Relaxed surfaces of In19As14Te7 (P31m)

Miller indices refer to the conventional cell with roughly a = 7.5 Å, c = 25.2 Å. A slab's termination, or an adsorbate's site, needn't be the most stable one. Unless it was free, the lattice is the bulk crystal's, which may come from another functional.

A (10-10) slab (42 As, 57 In and 21 Te atoms), relaxed in r2SCAN+rVV10:
120
Lattice="7.5287 0 0 0 24.9628 0 0 0 32.0818" pbc="T T F"
Te 4.537 24.186 6.718
Te 0.3 20.276 6.949
Te 7.371 2.409 7.189
As 2.519 6.323 7.209
As 0.063 9.808 7.206
As 5.138 13.272 7.2
As 2.698 16.738 7.163
In 2.025 3.884 7.878
In 0.218 7.321 7.926
In 0.415 17.665 7.924
In 5.302 10.791 7.965
In 2.857 14.272 7.962
In 6.053 22.413 8.221
As 4.235 20.293 9.138
In 1.84 21.265 9.128
In 3.513 24.824 9.199
In 6.114 3.444 9.413
As 3.622 2.559 9.487
In 3.654 6.99 9.494
In 1.18 10.514 9.507
In 6.237 14.03 9.485
In 3.707 17.697 9.454
As 6.15 6.102 9.604
As 3.678 9.636 9.645
As 1.208 13.153 9.641
As 6.201 16.682 9.6
Te 0.865 23.8 9.568
In 5.052 21.462 11.3
Te 0.176 20.27 11.561
Te 4.802 24.143 11.625
Te 7.429 2.269 11.68
In 2.458 3.503 11.66
As 2.422 6.143 11.711
As 7.476 9.633 11.714
As 5.019 13.168 11.713
As 2.533 16.661 11.661
In 7.432 6.984 11.756
In 4.975 10.514 11.785
In 2.508 14.006 11.782
In 0.004 17.42 11.758
Te 1.138 24.11 13.638
Te 3.873 20.283 13.792
Te 3.677 2.233 13.879
In 6.229 3.48 13.934
As 6.176 6.114 13.902
In 3.675 6.978 13.873
As 3.698 9.621 13.907
In 1.197 10.482 13.877
As 1.219 13.129 13.906
In 6.255 13.993 13.888
As 6.265 16.654 13.922
In 3.743 17.416 13.854
In 1.222 21.442 13.976
As 7.441 2.471 16.041
In 2.339 3.493 16.041
As 2.418 6.126 16.041
In 7.446 6.999 16.041
As 7.466 9.633 16.041
In 4.968 10.499 16.041
As 4.98 13.147 16.041
In 2.478 14 16.041
As 2.481 16.668 16.041
In 7.527 17.581 16.041
As 0.086 20.254 16.041
In 5.275 21.451 16.041
Te 4.695 24.072 16.041
In 7.412 24.712 16.041
In 6.229 3.48 18.148
In 1.222 21.442 18.106
Te 3.677 2.233 18.203
As 6.176 6.114 18.18
In 3.675 6.978 18.209
As 3.698 9.621 18.175
In 1.197 10.482 18.205
As 1.219 13.129 18.176
In 6.255 13.993 18.194
As 6.265 16.654 18.16
In 3.743 17.416 18.227
Te 3.873 20.283 18.29
Te 1.138 24.11 18.444
In 7.432 6.984 20.326
In 4.975 10.514 20.297
In 2.508 14.006 20.3
In 0.004 17.42 20.324
Te 7.429 2.269 20.402
In 2.458 3.503 20.422
As 2.422 6.143 20.371
As 7.476 9.633 20.368
As 5.019 13.168 20.369
As 2.533 16.661 20.42
Te 0.176 20.27 20.521
Te 4.802 24.143 20.457
In 5.052 21.462 20.782
As 3.678 9.636 22.437
As 1.208 13.153 22.441
As 6.15 6.102 22.478
As 6.201 16.682 22.482
Te 0.865 23.8 22.514
As 3.622 2.559 22.595
In 3.654 6.99 22.588
In 1.18 10.514 22.575
In 6.237 14.03 22.597
In 3.707 17.697 22.628
In 6.114 3.444 22.669
As 4.235 20.293 22.944
In 3.513 24.824 22.882
In 1.84 21.265 22.954
In 6.053 22.413 23.861
In 5.302 10.791 24.117
In 2.857 14.272 24.12
In 2.025 3.884 24.204
In 0.218 7.321 24.155
In 0.415 17.665 24.158
Te 7.371 2.409 24.893
As 2.519 6.323 24.873
As 0.063 9.808 24.876
As 5.138 13.272 24.882
As 2.698 16.738 24.919
Te 0.3 20.276 25.133
Te 4.537 24.186 25.364

A (0001) slab (14 As, 19 In and 7 Te atoms), relaxed in r2SCAN+rVV10 with the first 24 atoms held:
40
Lattice="7.5287 0 0 -3.7644 6.5201 0 0 0 36.8461" pbc="T T F"
In 0 0 11.914
In 3.764 2.173 11.892
In 0 4.347 11.892
As 0 0 14.547
As 3.764 2.173 14.527
As 0 4.347 14.527
In 5.015 0 15.38
In 1.257 2.177 15.38
In -2.507 4.343 15.38
As 5.009 0 18.029
As 1.26 2.182 18.029
As -2.504 4.338 18.029
In 2.495 0 18.867
In -1.247 2.16 18.867
In 2.517 4.36 18.867
As 2.48 0 21.535
As -1.24 2.148 21.535
As 2.524 4.372 21.535
In 3.764 2.173 22.264
In 0 4.347 22.264
In 0 0 22.467
As 0 0 25.16
Te 3.764 2.173 25.151
Te 0 4.347 25.151
As 0 0 7.203
Te 3.764 2.173 7.298
Te 0 4.347 7.298
In 2.304 0 8.418
In -1.152 1.996 8.418
In 2.612 4.525 8.418
As 2.504 0 11.072
As -1.252 2.169 11.072
As 2.512 4.351 11.072
In 5.197 0 26.386
In 1.166 2.02 26.386
In -2.598 4.501 26.386
Te 4.799 0 29.075
Te 1.365 2.364 29.075
Te -2.4 4.156 29.075
In 0 0 29.225

A (20-21) slab (56 As, 76 In and 28 Te atoms), relaxed in r2SCAN+rVV10 with the first 57 atoms held:
160
Lattice="7.5287 0 0 3.7644 50.3495 0 0 0 27.3881" pbc="T T F"
In 7.529 31.753 11.335
As 6.289 16.262 11.478
In 3.764 16.982 11.598
As 7.529 34.363 11.676
Te 7.529 1.733 11.798
In 5.015 35.19 11.784
In 2.549 2.97 12.028
Te 3.764 19.844 11.972
In 8.682 21.121 11.962
As 5.009 37.816 12.127
In 10.023 38.647 12.235
As 2.511 5.582 12.303
In 7.529 6.416 12.41
As 10.009 41.292 12.581
Te 8.886 23.707 12.655
In 7.529 42.217 12.702
As 7.529 9.029 12.751
In 5.021 9.875 12.858
Te 3.764 26.767 12.876
In 6.313 28.022 12.972
As 7.529 44.888 13.05
As 5.024 12.502 13.196
In 5.221 46.132 13.213
In 2.517 13.33 13.326
As 6.275 30.616 13.376
In 3.764 31.45 13.487
Te 4.814 48.764 13.557
In 7.529 49.365 13.635
As 2.524 15.974 13.684
In 7.529 16.701 13.753
As 3.764 34.063 13.829
In 8.786 34.908 13.943
As 3.764 1.699 13.986
In 6.196 2.697 14.116
Te 7.529 19.563 14.127
As 8.789 37.533 14.291
In 6.281 38.368 14.378
As 6.271 5.301 14.456
In 4.918 20.794 14.464
Te 5.122 23.472 14.458
In 3.764 6.156 14.568
As 6.289 41.014 14.711
In 3.764 41.735 14.83
As 3.764 8.766 14.909
In 1.25 9.593 15.017
Te 7.529 26.486 15.031
Te 3.764 44.597 15.204
In 8.682 45.873 15.194
In 2.549 27.723 15.26
As 1.244 12.219 15.359
In 6.259 13.05 15.468
As 2.511 30.334 15.536
In 7.529 31.168 15.642
As 6.244 15.695 15.813
In 3.764 16.62 15.934
Te 8.886 48.46 15.888
As 7.529 33.781 15.984
As 7.463 34.436 7.369
As 7.359 2.612 7.458
Te 3.855 20.076 7.551
As 5.205 38.497 7.666
As 2.563 6.262 7.829
Te 8.784 24.183 7.925
In 4.579 46.081 7.863
In 5.51 35.908 8.001
As 10.288 41.911 8.112
In 1.71 21.582 8.249
In 2.017 3.794 8.257
As 7.648 9.818 8.251
Te 3.711 27.521 8.435
In 0.414 0.328 8.467
In 10.43 39.312 8.537
Te 7.668 45.444 8.491
In 7.808 7.272 8.619
As 5.147 13.219 8.697
As 6.526 31.356 8.883
In 7.985 42.722 8.929
In 5.327 10.661 9.103
As 2.77 16.675 9.139
Te 5.642 48.679 9.182
In 5.943 28.846 9.312
As 3.692 34.687 9.526
In 8.64 35.341 9.455
Te 3.751 2.027 9.609
In 2.84 14.086 9.555
In 4.187 32.137 9.649
In 5.152 21.285 9.685
In 6.284 3.33 9.772
As 7.567 20.163 9.768
In 8.015 17.557 9.978
As 8.751 37.987 10.013
In 6.273 38.914 10.049
As 6.198 5.907 10.17
In 3.667 6.707 10.196
Te 4.795 23.907 10.235
In 7.475 24.583 10.392
As 6.258 41.56 10.486
In 3.739 42.409 10.525
As 3.704 9.305 10.625
In 1.195 10.174 10.665
As 7.528 27.276 10.736
In 2.46 28.241 10.781
Te 3.836 45.233 10.844
In 8.643 46.181 11.037
As 1.203 12.774 11.09
In 6.22 13.621 11.094
As 2.509 30.859 11.229
Te 8.929 48.909 11.238
Te 7.507 1.214 16.168
In 4.979 34.553 16.153
In 2.583 2.362 16.273
As 3.771 19.293 16.301
As 4.969 37.224 16.371
As 2.476 4.994 16.561
In 8.925 20.408 16.627
In 10.005 38.106 16.597
In 7.507 5.863 16.769
Te 8.538 23.074 16.88
In 3.71 23.661 16.859
As 10.022 40.745 16.895
As 7.482 8.487 17.02
In 7.486 41.481 17.022
In 4.982 9.382 17.221
As 3.8 26.364 17.17
In 6.152 27.567 17.243
Te 7.665 44.308 17.352
As 4.993 11.992 17.513
In 2.496 12.981 17.61
As 6.115 30.162 17.621
In 3.591 31.136 17.847
In 9.125 34.767 17.806
In 5.018 45.167 17.874
In 5.859 2.617 18.004
As 2.559 15.596 18.019
In 7.485 16.104 18.148
Te 5.306 47.918 18.077
In 5.281 20.286 18.181
In 6.56 38.208 18.183
Te 3.69 1.05 18.441
In 4.062 5.991 18.397
As 3.886 33.688 18.388
Te 7.653 18.954 18.728
In 4.053 41.817 18.747
In 1.62 9.468 18.792
As 8.875 37.162 18.805
In 9.478 46.283 18.872
As 6.388 4.92 18.966
In 2.476 27.591 19
Te 5.018 22.737 19.182
As 6.357 40.613 19.229
In 6.698 12.912 19.343
As 3.894 8.35 19.417
Te 7.421 26.704 19.657
As 1.492 11.839 19.812
In 7.587 29.716 19.833
As 3.682 44.138 19.822
As 2.733 29.903 20.049
Te 7.106 47.547 20.09
As 6.306 15.235 20.303
In 3.502 15.028 20.68

A (10-11) slab (28 As, 38 In and 14 Te atoms), relaxed in r2SCAN+rVV10 with the first 48 atoms held:
80
Lattice="7.5287 0 0 3.7644 25.8002 0 0 0 30.5602" pbc="T T F"
In 2.549 1.276 11.628
Te 7.529 18.54 11.714
As 8.773 11.099 12.017
In 6.259 11.91 12.229
In 4.918 19.719 12.203
As 2.511 3.8 12.354
Te 5.122 22.376 12.533
In 7.529 4.612 12.569
As 6.244 14.491 12.903
In 3.764 15.393 13.139
As 7.529 7.162 13.235
In 5.021 7.987 13.454
Te 7.529 25.295 13.478
As 3.764 17.999 13.819
In 6.313 0.693 13.861
As 5.024 10.547 14.128
In 8.986 19.214 14.136
In 2.517 11.364 14.319
As 6.275 3.249 14.462
In 3.764 4.063 14.672
Te 8.579 21.782 14.807
As 2.524 13.948 14.981
In 3.764 22.368 14.96
In 7.529 14.648 15.19
As 3.764 6.613 15.338
In 1.257 7.439 15.55
As 3.764 24.986 15.644
In 2.432 0.16 15.899
Te 7.529 17.441 15.92
In 4.918 18.709 16.07
As 8.789 10.003 16.214
In 6.281 10.808 16.447
As 2.507 2.701 16.562
In 7.529 3.535 16.78
As 6.289 13.386 17.133
Te 5.122 21.188 17.082
In 3.764 14.099 17.293
As 7.529 6.082 17.445
In 5.015 6.889 17.656
Te 7.529 24.196 17.684
In 10.077 25.428 17.936
Te 3.764 16.892 18.023
As 5.009 9.451 18.325
In 2.495 10.262 18.537
In 8.682 18.071 18.511
As 6.275 2.152 18.663
Te 8.886 20.728 18.841
In 3.764 2.965 18.877
Te 7.363 1.635 7.09
As 2.613 5.062 8.045
In 2.169 2.5 8.238
In 7.829 5.828 8.937
As 7.652 8.445 8.873
As 3.64 0.656 9.316
In 6.003 1.78 9.485
In 5.365 9.203 9.842
As 5.225 11.821 9.783
As 6.212 4.318 10.311
In 3.73 5.181 10.413
In 2.936 12.591 10.718
As 2.79 15.226 10.663
As 3.711 7.718 11.189
In 8.729 8.537 11.287
Te 7.48 0.135 11.381
In 7.998 15.813 11.575
As 2.455 12.848 19.174
In 1.684 6.7 19.349
In 7.522 13.893 19.491
As 3.938 5.494 19.765
In 6.736 10.144 20.163
As 7.672 16.402 20.273
As 1.482 8.977 20.618
In 5.209 17.252 20.605
In 4.226 13.374 21.029
Te 4.968 19.891 21.255
In 7.73 19.966 21.272
As 6.559 12.389 21.479
Te 3.804 15.676 22.456
In 8.322 16.376 23.106
Te 9.291 19.185 23.296

A (10-11) slab (42 As, 57 In and 21 Te atoms), relaxed in r2SCAN+rVV10 with the first 47 atoms held:
120
Lattice="7.5287 0 0 3.7644 25.8002 0 0 0 36.8686" pbc="T T F"
Te 8.579 21.782 14.807
As 2.524 13.948 14.981
In 3.764 22.368 14.96
In 7.529 14.648 15.19
As 3.764 6.613 15.338
In 1.257 7.439 15.55
As 3.764 24.986 15.644
In 2.432 0.16 15.899
Te 7.529 17.441 15.92
In 4.918 18.709 16.07
As 8.789 10.003 16.214
In 6.281 10.808 16.447
As 2.507 2.701 16.562
In 7.529 3.535 16.78
As 6.289 13.386 17.133
Te 5.122 21.188 17.082
In 3.764 14.099 17.293
As 7.529 6.082 17.445
In 5.015 6.889 17.656
Te 7.529 24.196 17.684
In 10.077 25.428 17.936
Te 3.764 16.892 18.023
As 5.009 9.451 18.325
In 2.495 10.262 18.537
In 8.682 18.071 18.511
As 6.275 2.152 18.663
Te 8.886 20.728 18.841
In 3.764 2.965 18.877
As 2.48 12.843 19.211
In 7.529 13.746 19.447
As 3.764 5.514 19.543
In 1.257 6.339 19.763
Te 3.764 23.647 19.787
As 7.529 16.351 20.128
In 6.313 24.845 20.17
As 8.789 8.9 20.437
In 5.221 17.566 20.445
In 6.281 9.716 20.628
As 2.511 1.602 20.77
In 7.529 2.415 20.98
Te 4.814 20.134 21.116
As 6.289 12.301 21.289
In 7.529 20.721 21.269
In 3.764 13 21.499
As 7.529 4.965 21.646
In 5.021 5.792 21.858
As 7.529 23.338 21.953
Te 7.379 1.717 7.075
As 2.613 5.118 8.093
In 2.19 2.557 8.228
As 7.647 8.461 8.917
In 7.826 5.854 9.013
As 3.669 0.679 9.262
In 6.027 1.816 9.474
As 5.207 11.843 9.791
In 5.371 9.242 9.898
As 6.199 4.328 10.376
In 3.72 5.23 10.465
As 2.737 15.254 10.608
In 2.924 12.655 10.723
In 7.647 15.689 10.943
Te 7.5 0.138 11.348
As 3.719 7.756 11.256
In 8.746 8.617 11.315
Te 7.683 18.599 11.475
In 2.579 1.305 11.551
As 8.754 11.163 12.067
In 6.239 12.037 12.222
As 2.483 3.822 12.379
Te 4.964 22.256 12.403
In 5.307 19.616 12.491
In 7.501 4.617 12.643
As 6.233 14.586 12.936
In 3.691 15.379 13.045
As 7.54 7.202 13.25
In 5.041 8.02 13.52
Te 7.509 25.339 13.479
In 6.32 0.677 13.822
As 3.751 17.982 13.821
In 8.953 19.238 13.957
As 5.051 10.594 14.138
In 2.532 11.361 14.349
As 6.254 3.225 14.506
In 3.751 4.059 14.655
Te 3.749 15.795 22.22
In 10.002 24.211 22.278
In 8.63 17.004 22.44
As 5.058 8.356 22.53
In 2.555 9.196 22.707
As 6.245 1.008 22.817
In 3.74 1.812 23.126
Te 8.856 19.501 23.405
As 2.576 11.742 23.47
In 7.564 12.45 23.578
As 3.737 4.398 23.692
In 5.926 24.16 23.864
In 1.234 5.222 23.999
Te 3.695 22.638 24.194
Te 7.518 15.188 24.39
As 1.255 7.806 24.547
In 0.331 1.708 24.75
In 6.277 8.613 24.893
In 4.823 16.193 24.938
As 2.632 0.545 25.155
As 6.261 11.189 25.483
Te 5.128 18.821 25.486
In 5.393 5.067 25.589
In 3.769 12.117 25.871
As 7.691 3.942 26.063
In 2.932 8.429 26.445
As 3.823 14.59 26.718
As 5.218 7.286 26.926
In 8.896 15.495 27.013
In 7.995 11.652 27.394
Te 8.683 18.133 27.616
As 2.782 10.613 27.837
In 3.905 18.045 27.865
Te 7.499 13.908 28.855
In 4.445 14.438 29.558
Te 5.276 17.242 30.005

A (10-12) slab (28 As, 38 In and 14 Te atoms), relaxed in r2SCAN+rVV10 with the first 30 atoms held:
80
Lattice="7.5287 0 0 0 28.1635 0 0 0 25.9436" pbc="T T F"
Te 1.05 18.445 10.911
Te 0 13.965 11.023
In 2.549 23.248 11.044
In 3.764 18.982 11.191
As 6.289 9.741 11.297
In 4.918 15.167 11.453
As 5.009 5.639 11.578
In 3.764 10.4 11.612
As 3.764 1.53 11.883
In 2.495 6.382 11.966
As 2.511 25.605 12.202
In 1.257 2.284 12.281
As 3.764 21.38 12.444
In 0 26.351 12.589
Te 3.764 12.959 12.949
In 6.196 22.273 12.911
Te 5.122 17.356 12.994
As 2.48 8.747 13.201
As 1.26 4.629 13.512
In 0 9.573 13.633
In 1.154 13.998 13.69
As 0 0.523 13.809
In 6.281 5.382 13.881
As 6.271 24.6 14.126
In 5.021 1.281 14.201
Te 0 20.153 14.255
In 3.764 25.364 14.525
Te 1.357 16.514 14.606
In 2.549 21.298 14.777
As 0 11.96 14.88
Te 0.055 15.547 7.043
As 5.975 10.946 7.365
As 5.344 8.539 7.575
As 3.55 2.62 7.949
As 2.849 0.232 8.131
In 5.463 16.836 8.138
In 4.106 12.461 8.421
Te 3.577 23.616 8.451
In 2.945 8.455 8.57
Te 4.904 19.397 8.624
In 1.613 4.078 8.883
As 3.765 15.011 9.066
In 0.475 0.289 9.175
As 2.304 10.854 9.412
In 1.357 16.162 9.432
As 1.289 6.632 9.529
In 5.983 24.267 9.496
In 7.271 11.466 9.635
As 7.323 2.64 10.03
In 6.2 7.459 9.961
As 6.299 26.734 10.23
In 4.751 3.307 10.283
Te 0.003 22.128 10.338
In 3.67 27.442 10.556
As 6.275 7.745 15.159
As 4.984 3.652 15.286
In 3.67 8.241 15.552
In 5.212 12.98 15.635
As 3.853 27.685 15.782
In 2.53 4.436 15.931
As 2.328 23.648 15.99
Te 3.864 19.108 16.076
In 1.348 0.303 16.173
In 7.265 24.479 16.62
Te 4.92 15.44 16.702
In 6.38 20.299 16.903
Te 3.887 10.829 16.975
In 1.54 12.333 16.969
In 0.086 16.218 17.084
In 7.419 6.215 17.225
In 6.608 3.175 17.33
As 2.549 6.68 17.3
As 1.601 2.568 17.503
In 5.755 0.302 17.579
In 3.707 22.411 17.893
As 0.204 26.753 17.861
In 2.097 20.019 18.207
As 6.285 22.586 18.232
As 7.521 18.515 18.502
Te 1.317 14.268 18.764

A (10-11) slab (28 As, 38 In and 14 Te atoms), relaxed in r2SCAN+rVV10 with the first 28 atoms held:
80
Lattice="7.5287 0 0 3.7644 25.8002 0 0 0 26.8044" pbc="T T F"
In 3.764 16.296 11.223
As 7.529 8.261 11.371
In 5.021 9.087 11.583
As 3.764 0.834 11.677
In 6.196 1.808 11.932
Te 3.764 19.089 11.953
In 8.682 20.356 12.103
As 5.024 11.65 12.247
In 2.517 12.456 12.48
As 6.271 4.348 12.595
In 3.764 5.183 12.813
Te 8.886 22.836 13.115
As 2.524 15.034 13.166
In 7.529 15.746 13.326
As 3.764 7.73 13.478
Te 7.529 0.044 13.717
In 1.25 8.537 13.689
In 2.549 1.276 13.969
Te 7.529 18.54 14.056
As 8.773 11.099 14.358
In 4.918 19.719 14.544
In 6.259 11.91 14.57
As 2.511 3.8 14.696
In 7.529 4.612 14.91
Te 5.122 22.376 14.874
As 6.244 14.491 15.244
In 3.764 15.393 15.48
As 7.529 7.162 15.576
As 7.399 8.829 7.16
Te 3.708 1.934 7.331
Te 3.881 19.922 7.588
In 5.454 10.271 7.926
As 5.168 12.878 7.887
As 6.499 5.759 8.174
In 5.927 3.201 8.324
Te 8.651 23.923 8.401
In 9.275 21.325 8.504
In 2.854 13.599 8.85
As 2.782 16.243 8.751
In 4.14 6.335 9.088
As 3.657 8.875 9.294
In 8.612 9.549 9.318
Te 7.523 1.145 9.497
In 8.041 17.05 9.682
In 2.57 2.297 9.822
As 7.604 19.679 9.795
In 5.184 20.785 9.869
As 8.74 12.096 10.183
In 6.259 13.003 10.295
As 2.486 4.863 10.501
In 7.489 5.744 10.65
Te 4.816 23.28 10.877
As 6.305 15.6 11.003
In 7.501 24.006 10.969
Te 7.586 25.131 15.673
In 4.981 7.925 15.858
In 6.279 0.69 16.142
As 3.786 18.013 16.195
As 4.992 10.538 16.433
In 8.964 19.133 16.625
As 6.115 3.258 16.734
In 2.512 11.55 16.669
In 3.579 4.201 17.105
Te 8.604 21.758 17.2
In 3.755 22.539 17.333
As 2.547 14.113 17.405
In 1.676 7.904 17.467
In 7.477 14.642 17.606
In 2.297 0.396 17.699
As 3.914 6.671 17.931
In 5.302 18.875 18.139
As 3.688 25.234 18.169
In 6.692 11.251 18.327
Te 7.651 17.429 18.51
As 1.497 10.171 18.719
In 7.585 2.395 18.796
As 2.707 2.561 19.035
Te 5.027 21.166 19.465
As 6.367 13.435 19.639
In 3.57 13.235 19.903
